Relaxed crystal structures

UOF4 (R3m), relaxed in r2SCAN+rVV10:
{"group": "R3m", "cell": {"a": 13.183, "c": 5.657}, "sites": [["U", "9b", 0.1348, 0.8652, 0], ["O", "9b", 0.0766, 0.9234, 0.7966], ["F", "9b", 0.0804, 0.9196, 0.2865], ["F", "9b", 0.2009, 0.7991, 0.2208], ["F", "18c", 0.2875, 0.9092, 0.7475]]}

UOF4 (R3m), relaxed in r2SCAN+rVV10:
{"group": "R3m", "cell": {"a": 13.252, "c": 5.535}, "sites": [["U", "9b", 0.1365, 0.8635, 0], ["F", "9b", 0.0729, 0.9271, 0.7664], ["F", "9b", 0.0756, 0.9244, 0.2677], ["O", "9b", 0.195, 0.805, 0.2074], ["F", "18c", 0.2876, 0.9077, 0.7414]]}

UTiO5 (Pbcm), relaxed in r2SCAN+rVV10:
{"group": "Pbcm", "cell": {"a": 4.062, "b": 12.597, "c": 7.234}, "sites": [["U", "4d", -0.0111, 0.0277, 0.25], ["Ti", "4c", 0.0967, 0.25, 0], ["O", "4d", 0.4888, 0.0261, 0.25], ["O", "4c", 0.5088, 0.25, 0], ["O", "4d", 1.0092, 0.196, 0.25], ["O", "8e", 1.0195, 0.0944, 0.9485]]}

UTiO5 (C2/c), relaxed in r2SCAN+rVV10:
{"group": "C2/c", "cell": {"a": 8.58, "b": 6.301, "c": 7.357, "beta": 114.94}, "sites": [["U", "4e", 0, 0.0474, 0.25], ["Ti", "4b", 0, 0.5, 0], ["O", "4e", 0, 0.4224, 0.25], ["O", "8f", 0.0141, 0.2004, 0.9668], ["O", "8f", 0.2417, 0.0376, 0.3666]]}

UMoO6 (P-1), relaxed in r2SCAN+rVV10:
{"group": "P-1", "cell": {"a": 9.839, "b": 6.345, "c": 7.56, "alpha": 89.96, "beta": 100.75, "gamma": 95.47}, "sites": [["U", "2i", 0.199, 0.8263, 0.1728], ["U", "2i", 0.1974, 0.7304, 0.6729], ["Mo", "2i", 0.2429, 0.2828, 0.9449], ["Mo", "2i", 0.2433, 0.2852, 0.4478], ["O", "2i", 0.2131, 0.2189, 0.1787], ["O", "2i", 0.2041, 0.343, 0.6765], ["O", "2i", 0.2042, 0.9908, 0.8871], ["O", "2i", 0.1926, 0.9903, 0.455], ["O", "2i", 0.1995, 0.5658, 0.9577], ["O", "2i", 0.2124, 0.5681, 0.3883], ["O", "2i", 0.3813, 0.8669, 0.2165], ["O", "2i", 0.3798, 0.7531, 0.7175], ["O", "2i", 0.0112, 0.7809, 0.1256], ["O", "2i", 0.0096, 0.7133, 0.6288], ["O", "2i", 0.4151, 0.3118, 0.9717], ["O", "2i", 0.4157, 0.2957, 0.4945]]}

UWO6 (P-1), relaxed in r2SCAN+rVV10:
{"group": "P-1", "cell": {"a": 9.812, "b": 6.395, "c": 7.525, "alpha": 89.95, "beta": 100.86, "gamma": 95.78}, "sites": [["U", "2i", 0.199, 0.8267, 0.1747], ["U", "2i", 0.1977, 0.7338, 0.6748], ["W", "2i", 0.2404, 0.2847, 0.9332], ["W", "2i", 0.2399, 0.2863, 0.4361], ["O", "2i", 0.2115, 0.2213, 0.1778], ["O", "2i", 0.2018, 0.3441, 0.6756], ["O", "2i", 0.2018, 0.9894, 0.89], ["O", "2i", 0.1909, 0.9934, 0.4585], ["O", "2i", 0.202, 0.5667, 0.9621], ["O", "2i", 0.2107, 0.573, 0.3915], ["O", "2i", 0.3815, 0.8722, 0.2209], ["O", "2i", 0.3804, 0.7594, 0.7194], ["O", "2i", 0.0098, 0.7774, 0.1257], ["O", "2i", 0.0082, 0.7132, 0.6312], ["O", "2i", 0.4157, 0.309, 0.9667], ["O", "2i", 0.415, 0.3007, 0.4913]]}

UMoO4F4 (P321), relaxed in r2SCAN+rVV10:
{"group": "P321", "cell": {"a": 7.373, "c": 10.708}, "sites": [["U", "1a", 0, 0, 0], ["U", "2d", "1/3", "2/3", 0.0061], ["Mo", "3f", 0.5444, 0, 0.5], ["O", "2c", 0, 0, 0.1634], ["O", "2d", "1/3", "2/3", 0.1695], ["O", "2d", "1/3", "2/3", 0.8438], ["O", "6g", 0.7937, 0.2116, 0.5145], ["F", "3e", 0.3329, 0, 0], ["F", "3e", 0.6671, 0, 0], ["F", "6g", 0.4678, 0.9668, 0.666]]}

UNbO5F (P-1), relaxed in r2SCAN+rVV10:
{"group": "P-1", "cell": {"a": 9.673, "b": 6.463, "c": 7.589, "alpha": 89.98, "beta": 101.11, "gamma": 96.13}, "sites": [["U", "2i", 0.2044, 0.8278, 0.1771], ["U", "2i", 0.203, 0.7382, 0.6773], ["Nb", "2i", 0.2233, 0.2842, 0.9278], ["Nb", "2i", 0.2235, 0.2872, 0.4305], ["O", "2i", 0.2089, 0.2135, 0.1777], ["O", "2i", 0.1959, 0.3552, 0.6746], ["O", "2i", 0.2077, 0.9832, 0.892], ["O", "2i", 0.1964, 0.9894, 0.4632], ["O", "2i", 0.2034, 0.5738, 0.9665], ["O", "2i", 0.2108, 0.5826, 0.3913], ["O", "2i", 0.3902, 0.8728, 0.2251], ["O", "2i", 0.3888, 0.7556, 0.7221], ["O", "2i", 0.0077, 0.78, 0.1256], ["O", "2i", 0.0067, 0.7206, 0.6333], ["F", "2i", 0.4185, 0.3132, 0.9615], ["F", "2i", 0.4184, 0.3106, 0.4973]]}

UTaO5F (P-1), relaxed in r2SCAN+rVV10:
{"group": "P-1", "cell": {"a": 9.65, "b": 6.476, "c": 7.584, "alpha": 89.98, "beta": 101.15, "gamma": 96.19}, "sites": [["U", "2i", 0.2057, 0.8266, 0.1777], ["U", "2i", 0.2042, 0.7399, 0.6779], ["Ta", "2i", 0.2199, 0.2837, 0.9289], ["Ta", "2i", 0.2203, 0.2871, 0.4312], ["O", "2i", 0.2086, 0.2133, 0.1779], ["O", "2i", 0.1957, 0.3555, 0.6748], ["O", "2i", 0.208, 0.9826, 0.892], ["O", "2i", 0.1968, 0.9884, 0.4636], ["O", "2i", 0.2029, 0.5753, 0.9665], ["O", "2i", 0.2106, 0.5838, 0.3913], ["O", "2i", 0.392, 0.8719, 0.2256], ["O", "2i", 0.3904, 0.7567, 0.7228], ["O", "2i", 0.0068, 0.7794, 0.1256], ["O", "2i", 0.0059, 0.7219, 0.6333], ["F", "2i", 0.4161, 0.3137, 0.9622], ["F", "2i", 0.4163, 0.3116, 0.4952]]}

UTaO5F (P-1), relaxed in r2SCAN:
{"group": "P-1", "cell": {"a": 10.046, "b": 6.491, "c": 7.603, "alpha": 89.99, "beta": 100.75, "gamma": 95.79}, "sites": [["U", "2i", 0.1973, 0.8234, 0.1756], ["U", "2i", 0.1965, 0.7383, 0.6756], ["Ta", "2i", 0.2117, 0.2813, 0.9276], ["Ta", "2i", 0.2121, 0.2848, 0.4284], ["O", "2i", 0.197, 0.2101, 0.1751], ["O", "2i", 0.193, 0.3521, 0.6741], ["O", "2i", 0.2001, 0.9812, 0.8899], ["O", "2i", 0.1911, 0.9872, 0.4621], ["O", "2i", 0.1931, 0.5725, 0.9632], ["O", "2i", 0.2015, 0.5811, 0.3896], ["O", "2i", 0.3759, 0.864, 0.2204], ["O", "2i", 0.375, 0.7549, 0.7197], ["O", "2i", 0.007, 0.7792, 0.1282], ["O", "2i", 0.0064, 0.7222, 0.6302], ["F", "2i", 0.4001, 0.3118, 0.9694], ["F", "2i", 0.4004, 0.3095, 0.4805]]}

UMoO6 (P-1), relaxed in r2SCAN+rVV10:
{"group": "P-1", "cell": {"a": 10.009, "b": 6.341, "c": 7.57, "alpha": 89.94, "beta": 89.52, "gamma": 103}, "sites": [["U", "2i", 0.1957, 0.8659, 0.1226], ["U", "2i", 0.1958, 0.7726, 0.6224], ["Mo", "2i", 0.2404, 0.3322, 0.8849], ["Mo", "2i", 0.2381, 0.3341, 0.3858], ["O", "2i", 0.2064, 0.2609, 0.1243], ["O", "2i", 0.2054, 0.3858, 0.6251], ["O", "2i", 0.2008, 0.0327, 0.8354], ["O", "2i", 0.1865, 0.0289, 0.4058], ["O", "2i", 0.1994, 0.6079, 0.9062], ["O", "2i", 0.2088, 0.6118, 0.3351], ["O", "2i", 0.3756, 0.9439, 0.1229], ["O", "2i", 0.3757, 0.8417, 0.6178], ["O", "2i", 0.0107, 0.7796, 0.1224], ["O", "2i", 0.0103, 0.712, 0.6263], ["O", "2i", 0.4108, 0.3921, 0.8741], ["O", "2i", 0.408, 0.3766, 0.3807]]}

UTaO5F (P21/m), relaxed in r2SCAN+rVV10:
{"group": "P2_1/m", "cell": {"a": 5.584, "b": 7.984, "c": 5.403, "beta": 90.11}, "sites": [["U", "2a", 0, 0, 0], ["Ta", "2d", 0.5, 0, 0.5], ["O", "2e", 0.0161, 0.25, 0.0925], ["F", "2e", 0.5124, 0.25, 0.4131], ["O", "4f", 0.3009, 0.9571, 0.2152], ["O", "4f", 0.7813, 0.9594, 0.3034]]}

UTaO5F (P21/c), relaxed in r2SCAN+rVV10:
{"group": "P2_1/c", "cell": {"a": 9.845, "b": 6.467, "c": 7.591, "beta": 100.91}, "sites": [["U", "4e", 0.1995, 0.7934, 0.1762], ["Ta", "4e", 0.2145, 0.2484, 0.9285], ["O", "4e", 0.1969, 0.1781, 0.1749], ["O", "4e", 0.2039, 0.9496, 0.8901], ["O", "4e", 0.1943, 0.9568, 0.4634], ["O", "4e", 0.3807, 0.8082, 0.2213], ["O", "4e", 0.0062, 0.7788, 0.1293], ["F", "4e", 0.4058, 0.2519, 0.9761]]}
